Relaxed structures from a DFT study of the aqueous cleavage of the Si-O bond of Si(OSiH3)F2-OSiH3 (a cluster model of SiO2) by two HF; 3 further explicit waters, its parts already together

They can include metastable forms and fragments. Learned potentials proposed many of the starting structures.

The reactants' complex (4 F, 14 H, 5 O and 3 Si atoms, singlet), relaxed in B3LYP-D4 in a continuum of water:
26
pbc="F F F"
F 0.299 2.159 2.642
Si 0.181 0.995 1.553
F -0.03 -0.335 2.416
O -1.087 1.244 0.632
Si -2.487 1.988 0.147
O 1.533 0.884 0.726
Si 3.162 0.65 0.519
F 1.776 -1.695 -1.326
F -1.971 -0.413 -2.109
O 0.323 0.284 -2.367
O -2.019 -2.075 0.069
O 0.534 -2.693 0.452
H -2.783 3.086 1.096
H -2.282 2.53 -1.212
H -3.577 0.99 0.165
H 3.878 1.669 1.322
H 3.524 -0.705 0.986
H 3.466 0.825 -0.915
H 0.9 -0.421 -1.982
H -2.056 -1.461 -0.696
H -1 -0.103 -2.214
H 0.495 1.078 -1.835
H -0.435 -2.454 0.344
H -2.387 -1.574 0.812
H 0.803 -2.331 1.312
H 1.241 -2.122 -0.535

The products' complex (4 F, 14 H, 5 O and 3 Si atoms, singlet), relaxed in B3LYP-D4 in a continuum of water:
26
pbc="F F F"
F -2.104 0.355 -0.376
Si -1.879 -1.094 0.374
F -2.228 -1.872 -1.085
O -0.354 -1.743 0.433
Si 0.443 -2.793 -0.59
O 0.293 1.334 -1.404
Si 0.966 1.254 -2.93
F -3.146 -1.845 1.071
F -1.612 -0.256 1.826
O 1.477 -0.409 2.065
O 1.141 1.876 0.994
O -1.116 2.421 2.071
H 0.595 -2.201 -1.937
H -0.272 -4.087 -0.67
H 1.778 -2.996 0.017
H 0.611 -0.028 -3.579
H 2.424 1.355 -2.714
H 0.489 2.382 -3.766
H -1.071 2.694 3.001
H 0.809 -0.946 1.578
H 1.356 0.958 1.422
H 2.331 -0.833 1.888
H 0.888 1.688 0.033
H -0.644 1.101 -1.255
H 0.274 2.186 1.452
H -1.448 1.498 2.082

An intermediate (4 F, 14 H, 5 O and 3 Si atoms, singlet), relaxed in B3LYP-D4 in a continuum of water:
26
pbc="F F F"
F 0.914 -2.487 -1.443
Si 0.496 -0.962 -1.031
F 1.234 -0.415 -2.478
O 1.551 -0.022 -0.123
Si 2.88 0.864 -0.634
O -0.971 -0.32 -1.499
Si -1.434 0.461 -2.897
F -1.47 1.656 2.039
F -0.215 -1.57 0.383
O 0.267 -1.826 3.086
O 0.814 0.533 2.34
O -2.649 0.163 0.613
H 3.855 -0.01 -1.321
H 2.469 1.984 -1.507
H 3.477 1.4 0.61
H -0.679 1.72 -3.078
H -1.258 -0.421 -4.073
H -2.872 0.769 -2.716
H -3.437 0.583 0.23
H -2.065 -0.08 -0.15
H -0.029 -2.085 2.19
H -0.517 -1.907 3.652
H -0.061 1.025 2.257
H 0.598 -0.389 2.764
H 1.113 0.325 1.396
H -2.012 1.009 1.393

An intermediate (4 F, 14 H, 5 O and 3 Si atoms, singlet), relaxed in B3LYP-D4 in a continuum of water:
26
pbc="F F F"
F -2.303 1.243 -1.618
Si -0.767 1.29 -0.966
F -0.226 2.45 -2.035
O -1.266 0.023 0.308
Si -1.751 0.311 1.906
O 0.921 1.291 -0.138
Si 1.695 2.597 0.615
F -0.225 0.025 -1.902
F -1.198 2.45 0.182
O -1.472 -2.367 -0.405
O 2.027 -0.929 0.271
O 1.038 -2.957 -1.29
H -0.668 1.003 2.627
H -3.005 1.09 1.927
H -1.973 -1.039 2.467
H 1.142 2.813 1.967
H 1.519 3.793 -0.228
H 3.117 2.202 0.701
H 1.384 -3.844 -1.097
H -1.35 -0.969 -0.036
H -0.601 -2.65 -0.782
H -2.118 -2.477 -1.12
H 1.847 -1.205 1.184
H 1.356 0.347 0.002
H 1.691 -1.665 -0.298
H 1.185 -2.827 -2.242

An intermediate (4 F, 14 H, 5 O and 3 Si atoms, singlet), relaxed in B3LYP-D4 in a continuum of water:
26
pbc="F F F"
F -3.118 1.727 0.052
Si -1.813 0.79 -0.394
F -0.763 1.967 0.029
O -2.177 -0.438 0.625
Si -3.331 -0.833 1.75
O -0.343 -0.223 -0.889
Si 0.09 -1.736 -0.247
F 3.532 0.885 -1.709
F -2.252 0.804 -1.952
O 1.39 1.336 1.829
O 1.049 0.785 -2.683
O 3.468 0.224 0.587
H -2.957 -2.163 2.279
H -4.664 -0.895 1.108
H -3.338 0.167 2.842
H 1.344 -2.064 -0.96
H -0.952 -2.734 -0.556
H 0.336 -1.624 1.201
H 3.497 0.587 -0.711
H 0.265 0.185 -1.661
H 0.702 1.617 1.199
H 0.943 0.703 2.413
H 1.045 0.24 -3.485
H 1.99 0.827 -2.386
H 3.395 -0.74 0.668
H 2.666 0.606 1.051

An intermediate (4 F, 14 H, 5 O and 3 Si atoms, singlet), relaxed in B3LYP-D4 in a continuum of water:
26
pbc="F F F"
F -0.008 -0.674 -1.706
Si 1.233 0.318 -1.173
F 1.196 1.177 -2.624
O 1.154 -0.469 0.409
Si 2.203 -0.316 1.678
O -0.169 1.525 -0.55
Si 0.034 3.126 -0.039
F 2.463 -0.68 -1.712
F 2.296 1.477 -0.528
O -1.186 -3.772 -0.431
O -2.512 0.37 -0.07
O -1.037 -1.592 0.926
H 2.074 0.996 2.355
H 3.609 -0.513 1.252
H 1.838 -1.381 2.646
H 0.743 3.874 -1.093
H 0.763 3.171 1.243
H -1.342 3.641 0.138
H -1.715 -0.935 0.59
H -1.129 -2.452 0.38
H -1.185 -3.594 -1.386
H -1.999 -4.277 -0.27
H -3.098 0.861 0.531
H -1.07 1.107 -0.413
H -3.048 0.171 -0.856
H -0.108 -1.162 0.703
